Relaxed surfaces of YSr11Ti8O28 (Cm)

Miller indices refer to the conventional cell with roughly a = 5.5 Å, b = 20.2 Å, c = 11.0 Å, beta = 90.1°. A slab's termination, or an adsorbate's site, needn't be the most stable one. Unless it was free, the lattice is the bulk crystal's, which may come from another functional.

A (010) slab (28 O, 11 Sr, 8 Ti and 1 Y atoms), relaxed in r2SCAN+rVV10:
48
Lattice="5.5048 0 0 0.0081 11.0005 0 0 0 23.2557" pbc="T T F"
O 0.115 2.736 7.719
O 2.664 5.457 7.71
O 0.172 8.363 7.74
O 2.617 10.975 7.752
Sr 2.732 2.741 7.923
Sr 0.06 5.47 7.91
Sr 2.734 8.185 7.852
Sr 0.044 10.945 7.89
O 4.253 6.762 9.543
O 4.308 1.193 9.605
Ti 0.014 2.755 9.61
O 4.049 4.009 9.635
Ti 2.768 5.52 9.636
O 3.935 9.45 9.579
Ti 2.751 10.985 9.642
O 1.496 7.015 9.707
Ti 5.477 8.268 9.659
O 1.526 1.494 9.812
O 1.279 4.224 9.765
O 1.139 9.88 9.975
O 3.136 0.007 11.628
Y 5.412 0.241 11.628
O 5.381 2.57 11.628
Sr 2.757 2.833 11.628
O 2.864 5.539 11.628
Sr 5.499 5.554 11.628
O 5.34 8.163 11.628
Sr 2.716 8.3 11.628
O 1.139 9.88 13.28
O 1.526 1.494 13.444
O 1.279 4.224 13.491
O 1.496 7.015 13.549
Ti 0.014 2.755 13.645
O 4.049 4.009 13.62
Ti 2.768 5.52 13.62
Ti 5.477 8.268 13.596
Ti 2.751 10.985 13.613
O 4.308 1.193 13.651
O 4.253 6.762 13.713
O 3.935 9.45 13.677
Sr 2.732 2.741 15.333
Sr 0.06 5.47 15.346
Sr 2.734 8.185 15.404
Sr 0.044 10.945 15.365
O 0.115 2.736 15.536
O 2.664 5.457 15.546
O 0.172 8.363 15.515
O 2.617 10.975 15.503

A (010) slab with Sr11Ti8YO26 beyond the crystal's formula (110 O, 44 Sr, 32 Ti and 4 Y atoms), relaxed in r2SCAN+rVV10:
190
Lattice="5.5048 0 0 0.0161 22.001 0 0 0 33.3603" pbc="T T F"
O 0.141 2.56 7.707
O 0.176 8.505 7.735
O 0.113 13.735 7.731
O 2.67 16.462 7.719
Sr 0.037 5.449 7.782
Sr 2.735 8.347 7.781
O 2.632 10.993 7.77
O 0.183 19.342 7.752
O 2.613 21.978 7.781
Sr 2.733 2.568 7.876
Sr 0.05 11.009 7.892
Sr 2.734 13.749 7.935
Sr 0.062 16.467 7.92
Sr 2.738 19.16 7.857
Sr 0.032 21.925 7.9
O 4.221 6.749 9.373
O 4.047 4.04 9.459
O 4.297 1.194 9.649
Ti 0.019 2.756 9.556
O 1.322 4.234 9.589
O 1.514 6.977 9.556
Ti 5.472 8.269 9.59
O 3.925 9.446 9.621
O 4.325 12.189 9.636
Ti 0.014 13.764 9.628
O 4.04 14.999 9.645
O 4.268 17.748 9.567
O 3.932 20.433 9.577
Ti 2.784 5.527 9.747
Ti 2.75 10.997 9.667
Ti 2.771 16.512 9.65
O 1.511 18.02 9.728
Ti 5.485 19.252 9.668
Ti 2.753 21.954 9.676
O 1.534 12.502 9.826
O 1.272 15.232 9.773
O 1.507 1.472 9.893
O 1.137 9.881 10.007
O 1.137 20.877 10.004
Y 5.456 0.272 11.612
O 5.365 2.7 11.597
Sr 2.78 2.783 11.641
Sr 0.021 5.508 11.642
O 2.873 5.517 11.57
O 5.365 8.07 11.585
Sr 2.718 8.313 11.623
O 3.132 11.038 11.635
Y 5.43 11.241 11.641
O 5.377 13.584 11.638
O 2.862 16.524 11.633
O 5.341 19.177 11.637
O 3.172 21.983 11.637
Sr 2.762 13.821 11.661
Sr 5.506 16.543 11.656
Sr 2.74 19.271 11.651
O 1.385 1.376 13.323
O 1.277 9.725 13.283
O 1.288 20.747 13.324
O 1.385 12.355 13.397
O 1.381 4.148 13.478
O 1.425 6.901 13.514
Ti 5.488 8.254 13.528
O 1.366 15.13 13.497
O 1.412 17.918 13.53
O 4.189 1.337 13.616
Ti 0.009 2.776 13.6
O 4.13 4.116 13.613
O 4.083 9.572 13.604
Ti 2.749 10.998 13.583
Ti 5.509 13.771 13.633
O 4.137 15.1 13.618
Ti 2.765 16.527 13.608
Ti 5.489 19.269 13.575
Ti 2.764 21.986 13.579
Ti 2.767 5.522 13.68
O 4.153 6.84 13.656
O 4.176 12.321 13.668
O 4.161 17.856 13.681
O 4.073 20.581 13.693
Sr 2.754 2.719 15.344
Sr 0.037 5.519 15.333
Sr 0.012 10.961 15.347
Sr 2.747 13.751 15.345
Sr 0.038 16.513 15.349
Sr 0.021 21.985 15.348
Sr 2.743 8.269 15.362
Sr 2.737 19.24 15.369
O 2.608 0.046 15.517
O 0.134 2.724 15.535
O 0.132 8.287 15.519
O 2.624 10.941 15.52
O 0.155 19.314 15.546
O 2.686 5.474 15.575
O 0.129 13.704 15.557
O 2.684 16.466 15.561
O 5.36 0.046 17.843
O 2.887 2.724 17.825
O 5.438 5.474 17.785
O 2.884 8.287 17.841
O 5.377 10.941 17.84
O 2.881 13.704 17.803
O 5.437 16.466 17.799
O 2.908 19.314 17.814
Sr 0.001 2.719 18.016
Sr 2.79 5.519 18.027
Sr 5.495 8.269 17.998
Sr 2.764 10.961 18.014
Sr 5.5 13.751 18.015
Sr 2.791 16.513 18.012
Sr 5.489 19.24 17.991
Sr 2.774 21.985 18.012
O 1.437 1.337 19.745
O 1.378 4.116 19.747
Ti 0.014 5.522 19.68
O 1.401 6.84 19.705
O 1.424 12.321 19.692
Ti 2.757 13.771 19.727
O 1.384 15.1 19.743
O 1.408 17.856 19.679
O 1.32 20.581 19.667
Ti 2.762 2.776 19.761
O 4.177 6.901 19.847
Ti 2.736 8.254 19.832
O 1.331 9.572 19.757
Ti 5.501 10.998 19.777
Ti 0.012 16.527 19.752
O 4.165 17.918 19.83
Ti 2.737 19.269 19.785
Ti 5.517 21.986 19.781
O 4.133 4.148 19.883
O 4.118 15.13 19.863
O 4.137 1.376 20.037
O 4.137 12.355 19.963
O 4.041 20.747 20.037
O 4.029 9.725 20.077
Y 2.703 0.272 21.748
Sr 0.028 2.783 21.719
Sr 2.773 5.508 21.719
Sr 5.47 8.313 21.737
O 0.38 11.038 21.726
Y 2.678 11.241 21.719
O 2.624 13.584 21.723
Sr 0.01 13.821 21.7
O 0.11 16.524 21.727
Sr 2.753 16.543 21.704
O 2.589 19.177 21.723
Sr 5.493 19.271 21.71
O 0.42 21.983 21.724
O 2.612 2.7 21.764
O 0.12 5.517 21.79
O 2.612 8.07 21.775
O 3.889 9.881 23.353
O 3.889 20.877 23.357
O 4.26 1.472 23.468
O 4.286 12.502 23.534
Ti 0.032 5.527 23.614
O 4.025 15.232 23.587
O 4.263 18.02 23.632
O 1.544 1.194 23.711
O 1.173 9.446 23.739
Ti 5.502 10.997 23.693
O 1.573 12.189 23.724
Ti 2.766 13.764 23.732
O 1.287 14.999 23.715
Ti 0.019 16.512 23.71
Ti 2.733 19.252 23.692
Ti 5.505 21.954 23.685
Ti 2.771 2.756 23.805
O 4.074 4.234 23.772
O 4.266 6.977 23.805
Ti 2.719 8.269 23.77
O 1.516 17.748 23.793
O 1.18 20.433 23.783
O 1.294 4.04 23.901
O 1.468 6.749 23.987
Sr 5.487 13.749 25.425
Sr 2.814 16.467 25.44
Sr 5.486 2.568 25.485
Sr 2.802 11.009 25.469
Sr 5.491 19.16 25.503
Sr 2.784 21.925 25.461
Sr 2.79 5.449 25.578
Sr 5.488 8.347 25.58
O 2.929 8.505 25.625
O 5.384 10.993 25.59
O 2.866 13.735 25.629
O 5.422 16.462 25.642
O 2.935 19.342 25.609
O 5.365 21.978 25.579
O 2.893 2.56 25.653

A (010) slab with Sr11Ti8YO26 beyond the crystal's formula (54 O, 22 Sr, 16 Ti and 2 Y atoms), relaxed in r2SCAN+rVV10:
94
Lattice="5.5048 0 0 0.0081 11.0005 0 0 0 33.3435" pbc="T T F"
O 0.142 2.592 7.707
O 0.18 8.473 7.733
Sr 0.032 5.449 7.779
Sr 2.727 8.326 7.777
O 2.612 10.989 7.781
Sr 2.729 2.588 7.876
Sr 0.027 10.98 7.888
O 4.219 6.747 9.381
O 4.041 4.043 9.472
O 4.286 1.214 9.644
Ti 0.01 2.773 9.56
O 1.313 4.238 9.609
O 1.512 6.979 9.574
Ti 5.468 8.255 9.592
O 3.929 9.446 9.599
Ti 2.779 5.529 9.749
Ti 2.741 10.97 9.683
O 1.492 1.471 9.889
O 1.139 9.864 10.012
O 3.15 0.006 11.631
Y 5.458 0.291 11.598
O 5.362 2.693 11.603
Sr 2.774 2.793 11.64
Sr 0.015 5.51 11.646
O 2.876 5.516 11.58
O 5.346 8.074 11.59
Sr 2.717 8.305 11.626
O 1.391 1.378 13.332
O 1.261 9.747 13.274
O 1.37 4.15 13.478
O 1.426 6.91 13.509
Ti 5.48 8.256 13.525
O 4.192 1.321 13.622
Ti 0.005 2.774 13.604
O 4.12 4.105 13.618
O 4.055 9.555 13.639
Ti 2.753 10.986 13.564
Ti 2.762 5.521 13.675
O 4.157 6.833 13.663
Sr 2.747 2.713 15.337
Sr 0.036 5.516 15.328
Sr 0.01 10.963 15.331
Sr 2.734 8.259 15.362
O 0.135 2.711 15.537
O 0.145 8.298 15.518
O 2.617 10.996 15.506
O 2.676 5.473 15.572
O 2.887 2.711 17.807
O 5.428 5.473 17.771
O 2.897 8.298 17.825
O 5.369 10.996 17.837
Sr 5.5 2.713 18.006
Sr 2.788 5.516 18.015
Sr 5.486 8.259 17.981
Sr 2.763 10.963 18.013
O 1.439 1.321 19.721
Ti 2.757 2.774 19.739
O 1.368 4.105 19.725
Ti 0.01 5.521 19.668
O 1.405 6.833 19.68
O 1.303 9.555 19.704
O 4.179 6.91 19.835
Ti 2.728 8.256 19.819
Ti 5.506 10.986 19.78
O 4.122 4.15 19.866
O 4.143 1.378 20.011
O 4.014 9.747 20.07
O 0.397 0.006 21.712
Y 2.706 0.291 21.746
O 2.609 2.693 21.741
Sr 0.021 2.793 21.704
Sr 2.767 5.51 21.698
Sr 5.47 8.305 21.717
O 0.123 5.516 21.764
O 2.594 8.074 21.753
O 3.892 9.864 23.332
O 4.244 1.471 23.454
Ti 0.026 5.529 23.594
O 1.533 1.214 23.7
O 4.066 4.238 23.734
O 1.177 9.446 23.744
Ti 5.493 10.97 23.661
Ti 2.762 2.773 23.784
O 4.264 6.979 23.769
Ti 2.716 8.255 23.752
O 1.288 4.043 23.872
O 1.466 6.747 23.962
Sr 5.482 2.588 25.467
Sr 2.78 10.98 25.455
O 2.894 2.592 25.636
Sr 2.785 5.449 25.565
Sr 5.48 8.326 25.566
O 2.932 8.473 25.611
O 5.365 10.989 25.562

A (010) slab with Sr9Ti8YO26 beyond the crystal's formula (110 O, 42 Sr, 32 Ti and 4 Y atoms), relaxed in r2SCAN+rVV10:
188
Lattice="5.5048 0 0 0.0161 22.001 0 0 0 33.3603" pbc="T T F"
O 2.672 5.505 7.724
O 0.106 13.692 7.748
O 2.658 16.153 7.689
O 2.593 0.317 7.753
O 0.13 2.715 7.756
O 0.18 8.355 7.764
O 2.602 10.951 7.784
Sr 0.071 0.166 7.935
Sr 0.077 5.498 7.945
Sr 2.74 8.192 7.877
Sr 0.044 10.95 7.931
Sr 0.037 16.294 7.904
Sr 2.744 2.79 7.966
Sr 2.747 13.673 7.968
O 4.149 20.52 9.267
O 4.248 17.78 9.422
Ti 2.75 16.59 9.466
O 1.368 17.966 9.508
Ti 2.808 21.911 9.531
O 4.101 4.068 9.636
O 4.253 6.784 9.579
O 3.945 9.455 9.604
O 4.293 12.191 9.635
O 4.259 1.267 9.683
Ti 0.026 2.782 9.658
Ti 2.789 5.537 9.657
O 1.494 7.008 9.746
Ti 5.489 8.269 9.683
Ti 2.752 10.967 9.678
Ti 0.014 13.748 9.652
O 4.078 15.024 9.674
O 1.336 4.195 9.766
O 1.289 15.185 9.799
Ti 5.457 19.252 9.81
O 1.435 1.396 9.945
O 1.504 12.455 9.866
O 1.237 20.763 9.855
O 1.147 9.865 10.019
Y 5.481 0.31 11.619
O 5.369 2.683 11.648
Sr 2.78 2.816 11.629
O 2.867 5.512 11.644
O 5.338 8.178 11.646
O 5.358 13.566 11.644
Sr 2.756 13.843 11.622
Sr 5.472 16.483 11.604
O 2.837 16.619 11.586
O 5.278 19.165 11.571
Sr 2.687 19.268 11.56
O 3.212 21.849 11.577
Sr 0.011 5.543 11.66
Sr 2.739 8.283 11.664
O 3.153 11.007 11.652
Y 5.444 11.217 11.667
O 1.214 20.764 13.23
O 1.432 1.38 13.313
O 1.264 9.762 13.313
O 1.405 12.392 13.398
O 1.359 4.138 13.522
O 1.422 6.926 13.531
O 1.344 15.167 13.455
Ti 2.758 16.537 13.524
O 1.425 17.977 13.491
Ti 2.771 21.96 13.52
O 4.219 1.266 13.571
Ti 0.016 2.777 13.622
Ti 2.769 5.523 13.62
Ti 5.488 8.268 13.583
Ti 2.753 11.005 13.602
Ti 5.505 13.771 13.617
O 4.108 15.099 13.568
O 4.126 4.078 13.653
O 4.171 6.842 13.685
O 4.064 9.575 13.678
O 4.197 12.317 13.682
O 4.203 17.837 13.668
Ti 5.484 19.26 13.653
O 4.031 20.509 13.696
Sr 2.751 2.705 15.331
Sr 2.743 13.777 15.331
Sr 0.035 16.473 15.349
Sr 0.042 5.514 15.354
Sr 2.739 8.245 15.371
Sr 0.016 10.979 15.365
Sr 2.743 19.203 15.36
Sr 0.019 21.99 15.356
O 0.123 2.638 15.547
O 0.151 8.311 15.544
O 2.608 10.994 15.531
O 0.119 13.768 15.55
O 2.672 16.5 15.532
O 0.172 19.32 15.543
O 2.615 21.986 15.479
O 2.68 5.472 15.569
O 2.875 2.638 17.813
O 5.432 5.472 17.791
O 2.903 8.311 17.816
O 5.361 10.994 17.829
O 2.871 13.768 17.811
O 5.424 16.5 17.828
O 2.925 19.32 17.817
O 5.367 21.986 17.882
Sr 5.504 2.705 18.029
Sr 2.794 5.514 18.006
Sr 5.491 8.245 17.989
Sr 2.769 10.979 17.995
Sr 5.496 13.777 18.029
Sr 2.788 16.473 18.011
Sr 5.495 19.203 18
Sr 2.771 21.99 18.005
Ti 2.769 2.777 19.739
O 1.374 4.078 19.707
Ti 0.017 5.523 19.74
O 1.418 6.842 19.675
O 1.312 9.575 19.683
O 1.445 12.317 19.678
Ti 2.752 13.771 19.743
O 1.451 17.837 19.692
Ti 2.731 19.26 19.707
O 1.279 20.509 19.664
O 1.466 1.266 19.789
O 4.112 4.138 19.838
O 4.175 6.926 19.829
Ti 2.736 8.268 19.777
Ti 5.506 11.005 19.758
O 1.356 15.099 19.793
Ti 5.51 16.537 19.836
Ti 0.019 21.96 19.841
O 4.097 15.167 19.906
O 4.178 17.977 19.869
O 4.184 1.38 20.047
O 4.016 9.762 20.047
O 4.158 12.392 19.962
O 3.966 20.764 20.13
Y 2.729 0.31 21.741
O 2.616 2.683 21.713
Sr 0.027 2.816 21.731
O 0.115 5.512 21.717
Sr 2.764 5.543 21.701
O 2.585 8.178 21.715
Sr 5.491 8.283 21.696
O 0.401 11.007 21.708
Y 2.692 11.217 21.694
O 2.606 13.566 21.716
Sr 5.508 13.843 21.739
Sr 2.72 16.483 21.756
O 0.085 16.619 21.774
O 2.526 19.165 21.789
Sr 5.44 19.268 21.8
O 0.46 21.849 21.783
O 3.9 9.865 23.342
O 4.187 1.396 23.416
O 4.257 12.455 23.494
O 3.989 20.763 23.505
O 4.089 4.195 23.595
O 4.246 7.008 23.615
O 4.041 15.185 23.561
Ti 2.705 19.252 23.55
O 1.507 1.267 23.677
Ti 2.778 2.782 23.702
O 1.348 4.068 23.724
Ti 0.036 5.537 23.704
Ti 2.737 8.269 23.677
Ti 5.505 10.967 23.683
O 1.541 12.191 23.725
Ti 2.766 13.748 23.708
O 1.325 15.024 23.687
O 1.501 6.784 23.781
O 1.193 9.455 23.756
Ti 0.056 21.911 23.829
Ti 5.502 16.59 23.894
O 1.495 17.78 23.938
O 4.12 17.966 23.853
O 1.397 20.52 24.093
Sr 2.823 0.166 25.426
Sr 5.496 2.79 25.395
Sr 2.829 5.498 25.415
Sr 2.796 10.95 25.429
Sr 5.499 13.673 25.392
Sr 5.492 8.192 25.483
Sr 2.789 16.294 25.456
O 5.346 0.317 25.608
O 2.883 2.715 25.605
O 5.424 5.505 25.636
O 2.932 8.355 25.596
O 5.355 10.951 25.576
O 2.859 13.692 25.613
O 5.41 16.153 25.672

A (010) slab with Sr11Ti8YO22 beyond the crystal's formula (106 O, 44 Sr, 32 Ti and 4 Y atoms), relaxed in r2SCAN+rVV10:
186
Lattice="5.5048 0 0 0.0161 22.001 0 0 0 33.3435" pbc="T T F"
O 0.157 2.6 7.719
O 0.187 8.47 7.738
O 0.144 13.595 7.709
Sr 2.742 19.357 7.744
O 2.622 0.101 7.752
Sr 0.049 5.478 7.798
Sr 2.73 8.332 7.786
O 2.601 10.983 7.784
Sr 0.024 16.348 7.758
Sr 0.024 0.091 7.882
Sr 2.739 2.64 7.864
Sr 0.026 10.98 7.894
Sr 2.738 13.577 7.893
O 4.169 17.818 9.265
O 4.203 6.779 9.393
O 1.427 17.915 9.4
O 4.113 20.521 9.431
O 4.09 4.094 9.47
O 4.076 15.076 9.499
Ti 0.007 2.796 9.574
O 1.366 4.193 9.62
O 1.493 6.96 9.59
Ti 5.473 8.264 9.6
O 3.949 9.469 9.603
O 4.265 12.236 9.637
Ti 0.017 13.76 9.575
O 1.349 15.195 9.631
Ti 2.767 21.972 9.63
O 4.211 1.303 9.671
Ti 2.791 5.544 9.748
Ti 2.741 10.968 9.687
Ti 2.77 16.54 9.688
Ti 5.474 19.224 9.719
O 1.3 20.66 9.769
O 1.397 1.358 9.945
O 1.472 12.443 9.902
O 1.156 9.845 10.024
O 2.859 16.6 11.55
O 5.364 19.027 11.547
Y 5.432 0.372 11.637
O 5.367 2.735 11.613
Sr 2.76 2.814 11.611
Sr 0.02 5.525 11.648
O 2.875 5.498 11.592
O 5.339 8.082 11.597
Sr 2.721 8.31 11.632
O 3.162 11.017 11.637
Y 5.471 11.274 11.606
O 5.364 13.682 11.609
Sr 2.776 13.796 11.624
Sr 2.72 19.298 11.634
O 3.173 21.895 11.592
Sr 5.515 16.451 11.652
O 1.205 20.778 13.213
O 1.42 1.4 13.309
O 1.248 9.764 13.266
O 1.407 12.393 13.343
O 4.216 1.279 13.548
O 1.352 4.162 13.504
O 1.434 6.924 13.509
Ti 5.481 8.261 13.527
O 1.368 15.17 13.462
O 1.451 17.953 13.515
Ti 2.749 21.972 13.53
Ti 0.007 2.795 13.608
O 4.106 4.088 13.641
O 4.046 9.552 13.644
Ti 2.754 10.991 13.568
O 4.207 12.316 13.639
Ti 0.01 13.766 13.601
O 4.115 15.103 13.587
Ti 2.772 16.525 13.643
Ti 5.49 19.255 13.595
O 4.023 20.508 13.645
Ti 2.764 5.527 13.675
O 4.166 6.827 13.666
O 4.199 17.824 13.653
Sr 2.742 2.703 15.327
Sr 0.036 5.531 15.333
Sr 0.011 10.961 15.336
Sr 2.754 13.723 15.33
Sr 0.045 16.479 15.331
Sr 5.51 21.984 15.333
Sr 2.734 8.261 15.364
Sr 2.75 19.237 15.366
O 0.112 2.657 15.54
O 0.146 8.303 15.521
O 2.61 10.998 15.512
O 0.136 13.747 15.541
O 0.163 19.319 15.524
O 2.619 21.986 15.482
O 2.673 5.477 15.579
O 2.693 16.49 15.563
O 2.865 2.657 17.804
O 5.425 5.477 17.765
O 2.898 8.303 17.823
O 5.362 10.998 17.832
O 2.888 13.747 17.803
O 5.445 16.49 17.78
O 2.915 19.319 17.82
O 5.371 21.986 17.861
Sr 5.495 2.703 18.017
Sr 2.788 5.531 18.01
Sr 5.487 8.261 17.98
Sr 2.764 10.961 18.007
Sr 5.506 13.723 18.013
Sr 2.798 16.479 18.013
Sr 5.503 19.237 17.978
Sr 2.758 21.984 18.01
Ti 2.759 2.795 19.736
O 1.353 4.088 19.703
Ti 0.012 5.527 19.669
O 1.414 6.827 19.677
O 1.294 9.552 19.7
O 1.455 12.316 19.705
Ti 2.762 13.766 19.743
Ti 0.019 16.525 19.7
O 1.446 17.824 19.69
Ti 2.737 19.255 19.749
O 1.271 20.508 19.698
O 1.464 1.279 19.796
O 4.105 4.162 19.84
O 4.187 6.924 19.835
Ti 2.728 8.261 19.816
Ti 5.507 10.991 19.776
O 1.362 15.103 19.756
O 4.204 17.953 19.828
Ti 5.502 21.972 19.813
O 4.121 15.17 19.882
O 4.172 1.4 20.035
O 4.16 12.393 20
O 4.001 9.764 20.078
O 3.957 20.778 20.13
Y 2.68 0.372 21.707
O 2.614 2.735 21.73
Sr 0.008 2.814 21.733
Sr 2.773 5.525 21.696
O 2.586 8.082 21.747
Sr 5.473 8.31 21.712
O 0.41 11.017 21.706
Y 2.718 11.274 21.737
O 2.611 13.682 21.735
Sr 0.024 13.796 21.719
Sr 2.763 16.451 21.691
Sr 5.473 19.298 21.71
O 0.123 5.498 21.751
O 0.107 16.6 21.794
O 2.612 19.027 21.797
O 0.42 21.895 21.751
O 3.909 9.845 23.32
O 4.15 1.358 23.399
O 4.224 12.443 23.442
Ti 0.038 5.544 23.595
Ti 2.722 19.224 23.624
O 4.053 20.66 23.574
O 1.458 1.303 23.673
O 4.118 4.193 23.724
Ti 2.72 8.264 23.743
O 1.197 9.469 23.74
Ti 5.493 10.968 23.657
O 1.512 12.236 23.707
O 4.101 15.195 23.713
Ti 0.018 16.54 23.655
Ti 5.519 21.972 23.713
Ti 2.759 2.796 23.769
O 4.245 6.96 23.753
Ti 2.769 13.76 23.769
O 1.324 15.076 23.844
O 1.338 4.094 23.873
O 4.179 17.915 23.943
O 1.36 20.521 23.913
O 1.451 6.779 23.951
O 1.417 17.818 24.078
Sr 2.778 10.98 25.449
Sr 2.777 0.091 25.462
Sr 5.491 2.64 25.479
Sr 2.801 5.478 25.546
Sr 5.491 13.577 25.45
O 5.375 0.101 25.592
O 2.909 2.6 25.625
Sr 5.482 8.332 25.558
O 2.94 8.47 25.606
O 5.353 10.983 25.559
O 2.897 13.595 25.635
Sr 2.776 16.348 25.585
Sr 5.495 19.357 25.599
